Relaxed structures from a DFT study of an extra H atom in amorphous Ir45Ta55

They can include metastable forms, forms that only their symmetry keeps from distorting, and reference structures, such as a clean host or a free molecule. Many lattices were held, and may come from another functional. Learned potentials proposed many of the starting structures, and made any amorphous part.

A cell of the glass with one added H atom (1 H, 45 Ir and 55 Ta atoms), relaxed in r2SCAN:
101
Lattice="11.7076 0.1298 0.325 0.1276 11.9783 -0.3581 0.3286 -0.3598 11.9622" pbc="T T T"
Ir 8.863 11.982 -0.063
Ta 1.419 1.606 0.382
Ta 4.215 6.874 0.556
Ir 3.866 9.659 0.584
Ta 10.197 2.473 0.733
Ta 6.251 11.295 0.734
Ta 11.555 6.572 0.798
Ta 8.809 7.485 0.76
Ir 5.031 3.721 1.108
Ir 11.42 11.853 1.172
Ir 9.472 5.015 1.494
Ir 0.408 3.886 1.567
Ta 1.427 9.128 1.665
Ta 4.314 1.289 1.773
Ta 7.242 2.204 1.808
Ta 6.123 8.466 1.771
Ta 6.856 5.499 1.93
Ir 1.923 6.423 1.877
Ir 2.171 11.812 2.103
Ir 10.471 8.633 2.399
Ta 8.437 10.206 2.452
Ir 4.306 5.559 2.851
Ta 9.285 0.781 3.046
Ta 2.586 3.636 3.009
Ta 4.306 10.645 3.046
Ta 0.3 1.593 3.055
Ir 3.74 8.156 3.095
Ta 9.844 3.439 3.491
Ir 7.864 7.669 3.503
Ta 5.663 3.451 3.826
Ta 10.261 6.301 3.754
Ta 11.271 10.933 3.83
Ir 0.617 7.874 3.888
Ta 6.301 0.442 4.028
Ir 3.653 1.63 4.264
Ir 2.055 10.024 4.337
Ir 7.865 5.06 4.41
Ir 0.332 3.904 4.567
Ta 2.378 6.172 4.665
Ta 5.644 6.649 4.654
Ir 7.934 2.336 4.828
Ta 6.748 9.549 4.955
Ir 9.778 8.858 5.085
Ir 8.715 11.526 5.061
Ta 1.576 0.464 5.369
Ir 4.591 11.318 5.454
Ta 10.525 1.436 5.822
Ta 4.048 8.748 5.838
Ta 3.499 3.995 5.879
Ta 11.522 6.371 6.134
Ir 5.51 2.015 6.217
Ta 9.577 4.174 6.337
Ir 1.522 8.296 6.372
Ta 8.433 6.775 6.46
Ta 6.447 4.387 6.636
Ta 11.471 10.537 6.629
Ta 0.846 3.454 7.038
Ir 4.426 6.22 6.972
Ir 2.396 10.769 7.036
Ir 6.767 11.596 7.107
Ir 3.093 1.652 7.197
Ta 8.646 9.706 7.249
Ta 7.943 1.926 7.358
Ir 6.274 8.601 7.527
Ir 0.452 0.842 7.781
Ta 1.901 6.141 7.812
Ir 10.612 8.197 7.759
Ir 9.554 0.118 8.287
Ta 4.674 10.568 8.292
Ir 10.684 5.49 8.402
Ir 10.28 2.777 8.515
Ir 3.384 8.34 8.565
Ir 6.431 6.226 8.736
H 5.137 3.393 8.802
Ta 5.39 1.461 8.912
Ta 3.171 3.617 8.926
Ta 8.124 4.421 8.932
Ta 0.928 9.328 8.856
Ta 2.446 0.461 9.488
Ta 8.576 7.504 9.479
Ir 9.842 9.928 9.693
Ta 7.309 10.935 9.662
Ir 3.932 5.981 9.766
Ir 1.137 5.119 10.075
Ta 0.491 2.588 10.206
Ir 11.153 7.384 10.318
Ta 8.765 1.649 10.401
Ta 5.515 8.576 10.438
Ta 5.66 4.103 10.539
Ta 11.334 0 10.631
Ir 4.67 11.375 10.726
Ta 10.141 4.716 10.816
Ta 2.118 7.624 10.872
Ir 3.84 2.081 11.134
Ta 2.144 10.428 11.223
Ir 6.429 1.284 11.423
Ir 6.973 6.43 11.428
Ir 8.092 9.126 11.584
Ir 7.917 3.651 11.77
Ta 2.798 4.321 11.887
Ta 11.101 9.325 11.967

A cell of the glass with one added H atom (1 H, 45 Ir and 55 Ta atoms), relaxed in r2SCAN:
101
Lattice="11.7852 0.1401 -0.0388 0.136 12.0174 -0.0466 -0.0385 -0.0461 11.847" pbc="T T T"
Ta 6.83 6.592 0.001
Ta 4.863 1.869 0.063
Ir 2.394 10.082 0.097
Ta 11.513 11.285 0.147
Ta 9.22 1.474 0.277
Ta 11.381 6.048 0.362
Ta 0.305 3.078 0.601
Ta 8.748 4.162 0.753
Ta 4.865 9.062 0.756
Ir 2.017 5.081 0.937
Ta 2.207 0.528 0.997
Ir 4.323 6.591 1.06
Ta 6.924 11.425 1.111
Ir 7.786 8.849 1.326
Ta 1.896 7.865 1.551
Ir 7.064 2.058 1.824
Ta 5.593 4.284 1.835
Ta 10.838 8.827 2.034
Ir 11.27 1.284 2.148
Ir 3.299 2.895 2.176
Ir 4.626 0.43 2.365
Ir 10.426 3.89 2.549
Ta 9.337 6.547 2.583
Ir 0.637 10.666 2.58
Ta 9.549 11.467 2.598
Ta 6.393 7.05 2.819
Ir 0.333 6.05 2.98
Ta 3.176 10.368 2.965
Ir 5.81 9.901 3.109
Ir 7.848 4.567 3.297
Ta 3.066 5.611 3.322
Ta 1.023 3.545 3.429
Ir 3.914 8.006 3.517
Ir 6.939 0.147 3.795
Ta 8.419 9.153 3.823
Ta 2.397 1.068 3.888
Ta 8.772 2.074 3.914
Ta 5.372 2.383 4.17
Ta 1.529 8.166 4.383
Ir 5.5 5.04 4.545
Ir 10.714 7.606 4.601
Ta 11.033 10.174 4.724
Ta 11.426 0.989 4.782
Ir 4.648 11.76 5.016
Ir 3.157 3.698 5.143
Ta 10.309 4.524 5.171
Ir 5.897 7.962 5.243
Ir 1.684 10.972 5.211
Ta 8.207 6.663 5.285
Ir 9.07 11.738 5.47
Ta 1.022 5.551 5.827
Ta 6.746 10.358 5.814
Ir 0.832 2.708 5.934
Ta 7.569 3.785 5.888
Ta 3.735 6.44 6.055
Ta 3.838 9.516 6.156
Ta 6.682 1.22 6.412
Ir 9.155 9.037 6.531
Ta 3.236 1.258 6.732
Ta 9.697 2.008 6.871
Ir 10.444 6.585 6.943
Ir 6.42 5.997 6.978
Ta 4.935 3.658 7.051
Ta 0.203 8.572 7.085
Ir 11.085 11.286 7.26
Ir 2.288 10.95 7.735
Ir 11.541 4.224 7.833
Ir 8.843 4.622 7.918
Ir 2.514 7.964 7.877
Ta 5.914 8.546 7.902
Ta 0.443 1.147 8.12
Ta 8.364 11.206 8.079
Ta 5.403 11.406 8.244
Ta 2.296 3.414 8.37
Ta 8.382 7.461 8.535
Ir 3.704 5.574 8.57
Ta 7.674 2.398 8.795
Ir 4.974 1.951 9.025
Ir 10.176 9.415 9.181
Ta 6.357 5.151 9.272
Ta 11.152 6.623 9.343
Ir 9.678 0.837 9.542
Ta 3.737 9.561 9.602
Ta 0.759 10.207 9.567
Ta 2.781 0.53 9.764
Ta 10.398 3.437 10.024
Ir 1.195 4.884 10.182
Ir 5.023 7.382 10.266
H 7.744 7.969 10.328
Ta 6.842 9.638 10.344
Ir 7.012 0.398 10.426
Ir 8.887 5.597 10.499
Ta 2.3 7.161 10.627
Ir 0.281 1.125 10.729
Ta 4.152 4.699 11.038
Ir 2.548 2.702 11.123
Ir 6.718 3.388 11.124
Ir 0.128 8.374 11.308
Ir 4.767 11.334 11.294
Ta 9.376 8.024 11.368
Ir 9.034 10.783 11.585

A cell of the glass after its guest was taken out (45 Ir and 55 Ta atoms), relaxed in r2SCAN:
100
Lattice="11.7852 0.1401 -0.0388 0.136 12.0174 -0.0466 -0.0385 -0.0461 11.847" pbc="T T T"
Ta 6.862 6.616 -0.025
Ta 4.865 1.86 0.061
Ir 2.392 10.076 0.092
Ta 11.529 11.275 0.142
Ta 9.227 1.47 0.281
Ta 11.384 6.05 0.367
Ta 0.306 3.09 0.599
Ta 4.869 9.065 0.75
Ta 8.761 4.158 0.751
Ir 2.025 5.088 0.936
Ta 2.212 0.527 0.991
Ir 4.339 6.593 1.053
Ta 6.914 11.426 1.097
Ir 7.792 8.879 1.314
Ta 1.902 7.866 1.548
Ir 7.073 2.058 1.823
Ta 5.598 4.283 1.826
Ta 10.842 8.822 2.043
Ir 11.265 1.284 2.138
Ir 3.305 2.898 2.17
Ir 4.629 0.435 2.368
Ir 10.429 3.891 2.559
Ta 9.337 6.546 2.594
Ir 0.632 10.673 2.586
Ta 9.545 11.463 2.59
Ta 6.395 7.057 2.813
Ir 0.341 6.052 2.987
Ta 3.175 10.372 2.958
Ir 5.805 9.901 3.103
Ir 7.845 4.566 3.295
Ta 3.072 5.613 3.32
Ta 1.029 3.547 3.433
Ir 3.914 8.008 3.527
Ir 6.944 0.142 3.787
Ta 8.418 9.144 3.82
Ta 2.399 1.072 3.879
Ta 8.775 2.078 3.913
Ta 5.385 2.391 4.166
Ta 1.526 8.168 4.384
Ir 5.499 5.046 4.541
Ir 10.712 7.596 4.612
Ta 11.029 10.17 4.728
Ta 11.429 0.988 4.781
Ir 4.651 11.769 5.016
Ir 3.159 3.699 5.148
Ta 10.31 4.532 5.183
Ir 5.907 7.967 5.242
Ir 1.69 10.977 5.203
Ta 8.205 6.656 5.296
Ir 9.073 11.741 5.467
Ta 1.016 5.557 5.835
Ta 6.746 10.366 5.81
Ir 0.831 2.712 5.941
Ta 7.569 3.785 5.89
Ta 3.737 6.443 6.056
Ta 3.836 9.524 6.149
Ta 6.676 1.22 6.413
Ir 9.139 9.032 6.524
Ta 3.219 1.255 6.728
Ta 9.696 2.004 6.868
Ir 6.412 5.995 6.981
Ir 10.424 6.592 6.968
Ta 4.934 3.656 7.052
Ta 0.193 8.57 7.087
Ir 11.079 11.279 7.269
Ir 2.277 10.947 7.733
Ir 11.531 4.224 7.836
Ir 8.83 4.618 7.931
Ir 2.509 7.968 7.867
Ta 5.905 8.553 7.886
Ta 0.43 1.143 8.126
Ta 8.359 11.212 8.076
Ta 5.405 11.399 8.254
Ta 2.291 3.414 8.369
Ir 3.7 5.579 8.572
Ta 8.345 7.468 8.607
Ta 7.678 2.389 8.799
Ir 4.966 1.956 9.024
Ir 10.108 9.412 9.191
Ta 6.358 5.13 9.273
Ta 11.163 6.629 9.356
Ir 9.681 0.832 9.549
Ta 0.742 10.166 9.546
Ta 3.735 9.565 9.595
Ta 2.766 0.526 9.757
Ta 10.397 3.429 10.029
Ir 1.206 4.894 10.18
Ir 5.067 7.388 10.244
Ta 6.877 9.559 10.343
Ir 7.002 0.385 10.414
Ir 8.895 5.615 10.517
Ta 2.321 7.174 10.621
Ir 0.284 1.128 10.737
Ta 4.16 4.7 11.037
Ir 2.556 2.704 11.119
Ir 6.726 3.375 11.127
Ir 0.125 8.363 11.312
Ir 4.763 11.33 11.271
Ta 9.356 8.042 11.363
Ir 9.039 10.797 11.586

A cell of the glass with one added H atom (1 H, 45 Ir and 55 Ta atoms), relaxed in r2SCAN:
101
Lattice="11.9287 0.1536 0.0631 0.1543 11.9629 -0.0994 0.0635 -0.0999 11.8183" pbc="T T T"
Ta 8.85 4.354 0.027
Ta 11.34 7.771 0.018
Ir 10.775 10.326 0.157
Ir 7.129 2.345 0.362
Ta 11.521 0.884 0.578
Ta 4.411 1.562 0.849
Ir 9.087 6.865 0.833
Ta 4.867 10.163 0.941
Ta 1.622 2.5 1.001
Ir 6.317 7.792 1.106
Ta 8.199 9.698 1.089
Ir 10.967 3.446 1.242
Ir 1.246 5.316 1.172
Ta 3.581 7.356 1.196
Ir 6.896 11.907 1.592
Ir 2.621 11.902 1.663
Ir 1.135 7.977 1.821
Ta 3.606 4.323 1.917
Ta 6.556 4.797 1.903
Ta 0.544 10.441 2.141
Ta 8.778 2.178 2.229
Ir 9.85 11.729 2.398
Ir 10.357 8.839 2.521
Ir 9.006 4.864 2.789
Ir 5.731 2.411 2.885
Ta 11.177 6.333 2.863
Ir 3.208 9.433 2.889
Ir 0.16 1.232 3.111
Ta 8.123 7.484 3.133
Ta 0.634 3.817 3.444
Ta 5.154 7.097 3.443
Ir 6.346 9.623 3.367
Ta 4.853 11.79 3.457
Ta 2.994 2.139 3.582
Ta 2.364 6.397 3.69
Ir 7.361 0.379 4.203
Ta 2.201 11.499 4.413
Ta 4.99 4.353 4.519
Ta 0.487 8.45 4.452
Ta 8.981 10.11 4.51
Ir 7.796 3 4.593
H 4.157 6.118 4.729
Ir 11.585 11.105 4.669
Ir 7.238 5.655 4.783
Ta 9.876 1.309 4.979
Ta 9.735 4.555 5.242
Ir 10.019 7.683 5.169
Ir 2.342 4.433 5.407
Ta 4.041 9.049 5.354
Ta 6.801 8.037 5.63
Ta 5.3 1.753 5.734
Ir 11.732 2.996 5.809
Ta 11.959 5.968 5.821
Ta 6.543 10.961 5.978
Ir 2.506 1.867 6.072
Ir 1.598 9.877 6.316
Ir 2.035 7.181 6.385
Ir 3.932 11.377 6.456
Ta 4.607 6.446 6.764
Ta 0.467 0.446 6.914
Ir 7.779 1.442 6.856
Ta 6.97 4.061 6.891
Ir 10.019 11.535 6.89
Ir 8.52 9.188 7.119
Ta 11.21 9.213 7.231
Ir 4.333 3.692 7.3
Ta 9.27 6.651 7.503
Ta 1.433 3.718 7.849
Ta 10.088 2.132 7.941
Ir 10.865 4.61 7.958
Ta 5.536 9.331 7.981
Ir 5.667 0.291 8.297
Ir 6.802 7.067 8.314
Ta 2.763 8.665 8.407
Ta 3.226 1.285 8.491
Ir 2.902 5.764 8.719
Ta 0.254 6.757 8.715
Ta 8.206 11.26 8.671
Ir 1.786 11.155 8.776
Ir 8.175 4.568 9.126
Ta 5.472 4.821 9.344
Ta 11.113 11.529 9.395
Ta 7.413 2.195 9.454
Ta 0.59 1.831 9.689
Ta 9.439 8.809 9.827
Ir 0.349 9.009 9.795
Ir 4.258 10.537 9.977
Ir 10.023 6.172 10.057
Ir 4.955 2.287 10.174
Ta 4.68 7.894 10.378
Ir 6.997 9.283 10.536
Ir 9.901 2.171 10.571
Ta 2.852 3.764 10.603
Ta 7.391 6.57 10.796
Ta 6.31 11.777 10.783
Ta 11.942 4.592 10.894
Ta 2.079 6.803 10.874
Ir 2.503 0.727 11.021
Ta 8.824 0.029 11.524
Ta 2.267 9.838 11.471
Ir 4.985 5.399 11.791

A cell of the glass after its guest was taken out (45 Ir and 55 Ta atoms), relaxed in r2SCAN:
100
Lattice="11.9287 0.1536 0.0631 0.1543 11.9629 -0.0994 0.0635 -0.0999 11.8183" pbc="T T T"
Ta 8.844 4.34 0.02
Ir 4.927 5.475 0.001
Ta 11.325 7.765 0.003
Ir 10.772 10.322 0.156
Ir 7.125 2.335 0.369
Ta 11.54 0.872 0.572
Ta 4.404 1.6 0.847
Ir 9.082 6.845 0.831
Ta 4.867 10.156 0.933
Ta 1.624 2.516 1.003
Ir 6.312 7.769 1.142
Ta 8.182 9.686 1.081
Ir 10.971 3.444 1.238
Ir 1.245 5.322 1.16
Ta 3.583 7.35 1.186
Ir 6.886 11.887 1.589
Ir 2.62 11.896 1.652
Ir 1.128 7.991 1.79
Ta 6.535 4.76 1.924
Ta 3.584 4.354 2.001
Ta 0.536 10.449 2.146
Ta 8.789 2.17 2.225
Ir 9.856 11.723 2.402
Ir 10.346 8.83 2.504
Ir 9.001 4.855 2.784
Ir 5.733 2.391 2.896
Ta 11.178 6.329 2.854
Ir 3.21 9.421 2.885
Ir 0.165 1.24 3.104
Ta 8.123 7.474 3.135
Ta 0.659 3.826 3.45
Ir 6.329 9.599 3.39
Ta 4.849 11.776 3.446
Ta 5.114 7.035 3.453
Ta 2.996 2.108 3.575
Ta 2.325 6.447 3.688
Ir 7.359 0.37 4.202
Ta 0.466 8.484 4.436
Ta 2.205 11.502 4.412
Ta 8.989 10.113 4.503
Ir 7.802 2.993 4.584
Ta 4.987 4.336 4.565
Ir 11.594 11.134 4.683
Ir 7.224 5.646 4.777
Ta 9.877 1.316 4.984
Ta 9.74 4.561 5.235
Ir 10.022 7.688 5.163
Ta 4.046 9.023 5.344
Ir 2.468 4.484 5.359
Ta 6.787 8.013 5.633
Ta 5.311 1.747 5.723
Ir 11.741 3.005 5.792
Ta 11.963 5.97 5.806
Ta 6.526 10.952 5.969
Ir 2.52 1.894 6.071
Ir 1.599 9.864 6.312
Ir 2.046 7.164 6.375
Ir 3.917 11.371 6.461
Ta 4.604 6.464 6.842
Ta 0.485 0.463 6.921
Ir 7.787 1.437 6.858
Ta 6.983 4.049 6.895
Ir 10.03 11.536 6.904
Ir 8.503 9.203 7.098
Ta 11.213 9.22 7.234
Ir 4.35 3.697 7.336
Ta 9.277 6.661 7.488
Ta 1.444 3.736 7.819
Ta 10.095 2.141 7.948
Ir 10.861 4.618 7.934
Ta 5.534 9.34 7.984
Ir 5.666 0.297 8.292
Ir 6.834 7.103 8.334
Ta 2.758 8.67 8.402
Ta 3.227 1.288 8.487
Ir 2.88 5.77 8.727
Ta 0.248 6.754 8.707
Ta 8.196 11.253 8.668
Ir 1.788 11.155 8.777
Ir 8.169 4.571 9.126
Ta 5.499 4.822 9.362
Ta 11.112 11.541 9.391
Ta 7.433 2.192 9.461
Ta 0.598 1.851 9.679
Ta 9.432 8.808 9.82
Ir 0.331 9.016 9.779
Ir 10.011 6.169 10.044
Ir 4.254 10.536 9.979
Ir 4.966 2.296 10.162
Ta 4.672 7.876 10.365
Ir 6.982 9.28 10.538
Ir 9.917 2.149 10.592
Ta 2.867 3.782 10.609
Ta 7.38 6.579 10.816
Ta 6.296 11.788 10.781
Ta 11.933 4.594 10.888
Ta 2.066 6.817 10.876
Ir 2.504 0.741 11.017
Ta 8.975 11.969 11.424
Ta 2.257 9.844 11.465
